Relaxed crystal structures

Rb3V5O14 (P31m), relaxed in r2SCANh:
{"group": "P31m", "cell": {"a": 8.626, "c": 5.377}, "sites": [["Rb", "3c", 0.3863, 0, 0], ["V", "2b", "1/3", "2/3", 0.4762], ["V", "3c", 0.7704, 0, 0.492], ["O", "2b", "1/3", "2/3", 0.7769], ["O", "3c", 0.1679, 0, 0.4312], ["O", "3c", 0.747, 0, 0.7848], ["O", "6d", 0.1688, 0.7079, 0.366]]}
